Relaxed structures from a DFT study of an ordered monolayer of the carboxylic acid C11H5F17O2 (R-COOH → RCOO* + ½ H2, R = 1H,1H,2H,2H-perfluorodecyl) on bare W(110)

They can include metastable forms, forms that only their symmetry keeps from distorting, and reference structures, such as a clean host or a free molecule. Many lattices were held, and may come from another functional. Learned potentials proposed many of the starting structures, and made any amorphous part.

A slab (11 C, 17 F, 4 H, 2 O and 16 W atoms), relaxed in rev-vdW-DF2 with the first 8 atoms held:
50
Lattice="-5.4756 0 0 -0.9126 -5.1624 0 0 0 42" pbc="T T F"
W -5.476 -3.872 1
W -2.738 -3.872 1
W -3.65 -1.291 1
W -0.913 -1.291 1
W -4.563 -2.581 3.235
W -1.825 -2.581 3.235
W -2.738 0 3.235
W 0 0 3.235
W -5.475 -3.873 5.496
W -2.736 -3.863 5.492
W -3.637 -1.269 5.47
W -0.924 -1.301 5.492
W -4.484 -2.615 7.643
W -0.079 -0.002 7.635
W -1.811 -2.564 7.721
W -2.755 -0.071 7.73
O -5.812 -2.768 9.331
O -5.154 -5.039 9.361
C -4.792 -3.702 9.566
H -3.552 -2.439 10.73
C -4.025 -3.429 10.835
H -3.223 -4.179 10.925
H -5.814 -2.792 11.906
C -4.934 -3.436 12.073
H -5.285 -4.451 12.313
F -3.693 -1.615 12.962
C -4.177 -2.883 13.261
F -3.076 -3.669 13.545
F -0.536 -1.814 14.295
C -5.05 -2.762 14.544
F -5.675 -3.964 14.736
F -3.377 -1.395 15.57
C -4.271 -2.388 15.853
F -3.583 -3.495 16.259
F -0.248 -0.686 16.678
C -5.201 -1.897 17.022
F -0.745 -2.797 17.162
F -3.362 -0.958 18.214
C -4.46 -1.751 18.4
F -4.051 -2.988 18.805
F -1.195 -5.043 19.156
C -5.337 -1.121 19.542
F -0.953 -1.923 19.731
F -3.551 -0.096 20.756
C -4.596 -0.961 20.913
F -4.111 -2.172 21.318
F -1.439 -4.358 21.763
C -5.485 -0.405 22.076
F -1.02 -1.254 22.364
F -4.707 -0.27 23.174

A slab (11 C, 17 F, 4 H, 2 O and 16 W atoms), relaxed in rev-vdW-DF2 with the first 8 atoms held:
50
Lattice="-5.4756 0 0 -0.9126 -5.1624 0 0 0 42" pbc="T T F"
W -5.476 -3.872 1
W -2.738 -3.872 1
W -3.65 -1.291 1
W -0.913 -1.291 1
W -4.563 -2.581 3.235
W -1.825 -2.581 3.235
W -2.738 0 3.235
W 0 0 3.235
W -5.461 -3.886 5.498
W -2.718 -3.883 5.486
W -3.667 -1.278 5.498
W -0.934 -1.284 5.483
W -4.562 -2.573 7.595
W -1.823 -2.575 7.619
W -0.939 -5.154 7.778
W -2.705 -0.009 7.77
O -3.905 -4.96 9.852
O -5.227 -0.033 9.856
C -5.028 -4.995 10.463
C -5.091 -4.714 11.937
H -3.079 -3.876 11.973
H -5.711 -3.804 12.047
H -4.745 -0.361 12.427
C -3.725 -4.514 12.597
H -2.297 -0.314 12.739
F -4.408 -2.561 13.763
C -3.912 -3.847 13.946
F -1.736 -2.946 14.061
F -4.838 -4.542 14.69
C -2.606 -3.729 14.786
F -2.079 -4.987 14.893
F -3.254 -1.846 16.077
C -2.764 -3.113 16.221
F -0.547 -2.269 16.396
F -3.662 -3.874 16.91
C -1.448 -3.04 17.072
F -0.958 -4.306 17.206
F -2.129 -1.16 18.379
C -1.644 -2.429 18.511
F -4.911 -1.566 18.732
F -2.552 -3.195 19.184
C -5.813 -2.364 19.377
F -5.303 -3.625 19.493
F -1.038 -0.525 20.741
C -0.541 -1.794 20.823
F -3.8 -0.918 21.127
F -1.423 -2.586 21.499
C -4.724 -1.722 21.697
F -4.198 -2.951 21.882
F -5.056 -1.207 22.902

A slab (11 C, 17 F, 4 H, 2 O and 16 W atoms), relaxed in rev-vdW-DF2 with the first 8 atoms held:
50
Lattice="5.4756 0 0 -1.8252 5.1624 0 0 0 42" pbc="T T F"
W 0.913 1.291 1
W 3.65 1.291 1
W 0 3.872 1
W 2.738 3.872 1
W 0 0 3.235
W 2.738 0 3.235
W -0.913 2.581 3.235
W 1.825 2.581 3.235
W 0.894 1.304 5.487
W 3.668 1.275 5.484
W -0.018 3.881 5.498
W 2.754 3.861 5.499
W 2.749 0.005 7.599
W 1.821 2.579 7.602
W 5.465 0.014 7.785
W -0.904 2.568 7.78
O 4.415 2.791 9.854
O -1.564 4.979 9.866
C -1.244 3.898 10.471
C -0.979 3.933 11.949
H 3.856 1.85 12.082
H 0.122 3.872 12.058
H -1.291 4.902 12.359
C 3.838 2.763 12.698
H 2.789 2.997 12.939
F 0.302 1.808 13.685
C 4.591 2.472 13.983
F 3.428 0.447 14.327
F -0.529 3.642 14.609
C 3.782 1.601 14.99
F 2.642 2.294 15.297
F 0.077 0.39 16.008
C 4.511 1.215 16.324
F 1.204 4.569 16.78
F -0.471 2.352 16.89
C 3.596 0.493 17.38
F 2.61 1.357 17.76
F 3.494 4.28 18.302
C 4.36 0.017 18.671
F 4.962 1.101 19.237
F 1.021 3.409 19.182
C 1.617 4.497 19.75
F 2.474 0.219 20.135
F 3.327 3.107 20.69
C 2.376 4.024 21.038
F 0.834 2.274 21.637
F 2.985 5.094 21.624
C 1.469 3.359 22.128
F 0.551 4.233 22.595
F 2.26 2.971 23.154

A slab (11 C, 17 F, 4 H, 2 O and 20 W atoms), relaxed in rev-vdW-DF2 with the first 10 atoms held:
54
Lattice="-6.3882 2.5812 0 -0.9126 -5.1624 0 0 0 42" pbc="T T F"
W -2.738 -3.872 1
W -6.388 -1.291 1
W -3.65 -1.291 1
W -0.913 -1.291 1
W -4.563 1.291 1
W -4.563 -2.581 3.235
W -1.825 -2.581 3.235
W -5.476 0 3.235
W -2.738 0 3.235
W 0 0 3.235
W -2.748 -3.86 5.482
W -6.376 -1.3 5.497
W -3.664 -1.282 5.497
W -0.902 -1.302 5.483
W -4.565 1.289 5.476
W -1.82 -2.58 7.646
W -2.711 0.017 7.618
W -0.019 -0.011 7.628
W -4.549 -2.592 7.761
W -5.494 0.013 7.767
O -4.685 -2.372 9.847
O -5.2 -0.186 9.836
C -4.848 -1.254 10.447
C -4.48 -1.155 11.9
H -3.462 -0.719 11.913
F -1.088 -3.819 12.087
H -5.674 0.651 12.163
H -4.395 -2.164 12.326
C -5.392 -0.249 12.733
C -6.66 -0.96 13.167
F -1.56 -1.591 13.561
H -4.862 0.076 13.638
F -6.355 -2.18 13.751
F -3.174 -3.848 13.952
C -1.09 -2.708 14.206
C -2.292 -3.426 14.913
F -3.654 -1.497 15.237
F -6.608 0.273 15.183
F -1.815 -4.512 15.583
C -3.072 -2.519 15.939
F -4.203 1.427 15.867
C -4.195 -3.26 16.755
F -2.184 -1.994 16.827
F -5.425 -1.252 17.176
F -2.729 0.85 17.425
F -6.128 1.695 17.669
C -4.926 -2.353 17.813
C -6.107 -3.05 18.57
F -4.012 -1.951 18.744
F -1.011 -3.645 19.011
F -4.714 1.028 19.248
C -6.852 -2.146 19.61
F -0.544 -0.297 20.165
F -6.018 -1.733 20.587

A slab (11 C, 17 F, 4 H, 2 O and 20 W atoms), relaxed in rev-vdW-DF2 with the first 10 atoms held:
54
Lattice="-6.3882 2.5812 0 -0.9126 -5.1624 0 0 0 42" pbc="T T F"
W -2.738 -3.872 1
W -6.388 -1.291 1
W -3.65 -1.291 1
W -0.913 -1.291 1
W -4.563 1.291 1
W -4.563 -2.581 3.235
W -1.825 -2.581 3.235
W -5.476 0 3.235
W -2.738 0 3.235
W 0 0 3.235
W -2.725 -3.881 5.497
W -6.4 -1.282 5.495
W -3.64 -1.303 5.484
W -0.914 -1.293 5.477
W -4.572 1.302 5.483
W -4.556 -2.581 7.65
W -5.449 0.014 7.621
W -2.758 -0.012 7.629
W -1.838 -2.566 7.768
W -6.377 2.567 7.753
O -1.103 -4.969 9.821
O -1.51 -2.761 9.849
C -1.231 -3.857 10.446
C -0.976 -3.877 11.925
H -6.382 -1.776 12.064
H -1.529 -0.345 12.099
F -3.884 -3.289 12.154
H -0.903 -2.849 12.305
C -2.025 -4.691 12.713
C -3.158 -3.815 13.206
F -4.069 -0.176 13.403
H -0.641 0.021 13.595
F -2.642 -2.738 13.91
C -3.239 0.608 14.163
F -5.55 -2.624 14.314
F -6.25 0.531 14.887
F -2.511 -0.203 14.992
C -4.101 1.536 15.082
C -5.285 0.803 15.819
F -4.19 -3.072 16.012
F -4.831 -0.372 16.341
F -7.239 -2.324 16.453
F -1.648 -2.077 16.797
C -5.922 1.642 16.985
C -0.749 -1.621 17.714
F -4.969 1.872 17.93
F -2.079 0.348 18.001
F -6.652 -0.105 18.422
F -3.592 -1.862 18.712
C -1.506 -0.671 18.707
C -2.651 -1.346 19.532
F -0.613 -0.148 19.596
F -2.174 -2.327 20.327
F -3.225 -0.398 20.307

A slab (11 C, 17 F, 4 H, 2 O and 20 W atoms), relaxed in rev-vdW-DF2 with the first 10 atoms held:
54
Lattice="-6.3882 2.5812 0 -0.9126 -5.1624 0 0 0 42" pbc="T T F"
W -2.738 -3.872 1
W -6.388 -1.291 1
W -3.65 -1.291 1
W -0.913 -1.291 1
W -4.563 1.291 1
W -4.563 -2.581 3.235
W -1.825 -2.581 3.235
W -5.476 0 3.235
W -2.738 0 3.235
W 0 0 3.235
W -2.737 -3.873 5.501
W -6.4 -1.275 5.486
W -3.64 -1.303 5.483
W -0.921 -1.278 5.482
W -4.553 1.276 5.485
W -4.597 -2.563 7.609
W -5.483 0 7.648
W -6.366 2.564 7.627
W -1.84 -2.607 7.783
W -2.715 0.02 7.777
O -2.18 -2.892 9.848
O -2.554 0.396 9.859
C -2.914 -3.763 10.437
H -4.165 -2.861 11.838
C -3.268 -3.511 11.876
H -1.707 -2.006 12.086
F -6.817 -1.737 12.138
H -2.68 0.713 12.349
C -2.19 -2.793 12.689
C -1.125 -3.745 13.187
F -5.641 0.292 13.382
H -2.645 -2.321 13.568
F -1.708 -4.79 13.887
C -6.483 -0.476 14.144
F -5.098 -2.417 14.256
F -3.488 -0.416 14.888
F -0.791 -2.234 14.988
C -5.636 -1.433 15.046
C -4.455 -0.72 15.809
F -6.468 -2.007 15.956
F -3.394 -2.764 16.383
F -4.91 0.438 16.365
F -1.707 -0.431 16.805
C -3.814 -1.59 16.949
C -2.61 -0.913 17.704
F -4.767 -1.862 17.883
F -1.283 -2.888 17.965
F -3.109 0.134 18.429
C -1.854 -1.876 18.683
F -6.147 1.885 18.701
C -0.705 -1.212 19.513
F -2.745 -2.407 19.568
F -1.179 -0.235 20.315
F -6.526 0.412 20.283

A slab (11 C, 17 F, 4 H, 2 O and 24 W atoms), relaxed in rev-vdW-DF2 with the first 12 atoms held:
58
Lattice="-8.2133 0 0 -0.9126 -5.1624 0 0 0 42" pbc="T T F"
W -8.213 -3.872 1
W -5.476 -3.872 1
W -2.738 -3.872 1
W -6.388 -1.291 1
W -3.65 -1.291 1
W -0.913 -1.291 1
W -7.301 -2.581 3.235
W -4.563 -2.581 3.235
W -1.825 -2.581 3.235
W -5.476 0 3.235
W -2.738 0 3.235
W 0 0 3.235
W -8.228 -3.861 5.485
W -5.482 -3.876 5.478
W -2.751 -3.855 5.507
W -6.371 -1.301 5.487
W -3.638 -1.307 5.51
W -0.905 -1.285 5.474
W -9.122 -5.16 7.636
W -7.297 -2.583 7.642
W -5.478 -0.007 7.642
W -2.739 -0.002 7.615
W -4.597 -2.586 7.801
W -1.794 -2.575 7.78
O -2.068 -2.475 9.846
O -4.292 -2.76 9.879
C -3.166 -2.654 10.476
F -1.801 -5.073 11.15
F -7.433 -4.441 11.865
C -3.134 -2.712 11.98
H -0.973 -2.606 12.003
H -3.958 -3.354 12.328
H -3.357 -1.694 12.345
C -1.525 -4.614 12.426
F -7.299 -1.276 12.436
C -1.773 -3.131 12.543
C -8.277 -5.1 12.717
F -1.465 -0.161 13.267
H -1.701 -2.86 13.606
F -5.425 -4.872 13.683
C -7.762 -4.873 14.181
F -5.459 -1.653 14.214
F -7.712 -3.522 14.397
C -5.436 -0.317 14.492
F -7.733 -0.264 15.066
F -3.088 -1.542 15.37
F -3.625 -4.555 15.788
C -4.962 -0.16 15.984
C -3.431 -0.487 16.172
F -6.086 -4.044 16.405
F -5.701 -1.005 16.76
F -0.901 -1.771 17.051
C -3.039 -0.856 17.641
F -1.842 -4.86 17.794
F -3.546 -2.087 17.937
C -1.499 -0.916 17.913
F -4.491 -5.092 18.487
F -1.303 -1.361 19.173

A slab (11 C, 17 F, 4 H, 2 O and 24 W atoms), relaxed in rev-vdW-DF2 with the first 12 atoms held:
58
Lattice="-8.2133 0 0 -0.9126 -5.1624 0 0 0 42" pbc="T T F"
W -8.213 -3.872 1
W -5.476 -3.872 1
W -2.738 -3.872 1
W -6.388 -1.291 1
W -3.65 -1.291 1
W -0.913 -1.291 1
W -7.301 -2.581 3.235
W -4.563 -2.581 3.235
W -1.825 -2.581 3.235
W -5.476 0 3.235
W -2.738 0 3.235
W 0 0 3.235
W -8.228 -3.862 5.486
W -5.481 -3.876 5.478
W -2.751 -3.855 5.507
W -6.371 -1.301 5.488
W -3.639 -1.307 5.509
W -0.906 -1.285 5.474
W -9.123 -5.16 7.637
W -7.297 -2.583 7.642
W -5.477 -0.007 7.642
W -2.739 -0.004 7.615
W -4.597 -2.586 7.8
W -1.794 -2.576 7.78
O -2.068 -2.482 9.845
O -4.293 -2.77 9.877
C -3.166 -2.668 10.474
F -1.773 -5.077 11.114
F -7.412 -4.441 11.841
C -3.133 -2.742 11.977
H -0.973 -2.613 12.006
H -3.95 -3.396 12.317
C -1.506 -4.633 12.397
H -3.368 -1.731 12.354
F -7.27 -1.285 12.393
C -1.769 -3.155 12.535
C -8.255 -5.112 12.686
F -1.442 -0.2 13.225
H -1.702 -2.901 13.603
F -5.408 -4.893 13.659
C -7.745 -4.894 14.153
F -5.448 -1.676 14.174
F -7.694 -3.545 14.38
C -5.422 -0.343 14.462
F -7.718 -0.29 15.033
F -3.075 -1.573 15.323
F -3.611 -4.592 15.767
C -4.949 -0.198 15.954
C -3.418 -0.528 16.139
F -6.073 -4.086 16.389
F -5.687 -1.052 16.722
F -0.889 -1.831 17.011
C -3.028 -0.919 17.602
F -1.831 -4.925 17.767
F -3.533 -2.156 17.876
C -1.489 -0.981 17.878
F -3.571 -0.009 18.462
F -1.296 -1.435 19.135

A slab (11 C, 17 F, 4 H, 2 O and 24 W atoms), relaxed in rev-vdW-DF2 with the first 12 atoms held:
58
Lattice="-8.2133 0 0 -0.9126 -5.1624 0 0 0 42" pbc="T T F"
W -8.213 -3.872 1
W -5.476 -3.872 1
W -2.738 -3.872 1
W -6.388 -1.291 1
W -3.65 -1.291 1
W -0.913 -1.291 1
W -7.301 -2.581 3.235
W -4.563 -2.581 3.235
W -1.825 -2.581 3.235
W -5.476 0 3.235
W -2.738 0 3.235
W 0 0 3.235
W -8.225 -3.856 5.509
W -5.492 -3.861 5.487
W -2.745 -3.876 5.475
W -6.382 -1.286 5.477
W -3.635 -1.301 5.486
W -0.899 -1.307 5.507
W -6.386 -5.157 7.642
W -4.565 -2.579 7.643
W -2.741 -0.004 7.638
W 0 -0.001 7.615
W -7.266 -2.576 7.798
W -1.858 -2.587 7.783
O -1.572 -2.725 9.845
O -7.562 -2.434 9.875
C -0.469 -2.577 10.475
F -1.763 -0.205 11.352
H -2.648 -2.72 12.012
C -0.487 -2.632 11.977
F -4.396 -1.008 12.171
H -8.493 -3.682 12.251
H -7.864 -2.036 12.373
F -4.545 -4.119 12.543
C -1.838 -2.246 12.584
C -2.062 -0.754 12.586
C -3.514 -0.268 12.917
F -1.206 -0.13 13.492
H -1.902 -2.598 13.623
F -6.873 -4.408 13.821
F -6.061 -1.407 14.323
C -3.928 -0.358 14.427
C -5.479 -0.217 14.655
F -3.541 -1.568 14.938
F -4.188 -4.536 15.11
F -8.9 -4.021 15.567
C -6.8 -4.991 16.122
F -7.966 -1.03 16.058
C -8.351 -4.975 16.381
F -6.327 -3.736 16.378
F -5.3 -0.714 16.98
F -2.55 -3.376 17.415
F -1.869 -0.389 17.65
C -8.769 -4.655 17.857
C -2.096 -4.466 18.072
F -8.163 -3.503 18.27
F -7.453 -0.52 18.658
F -2.321 -4.297 19.393
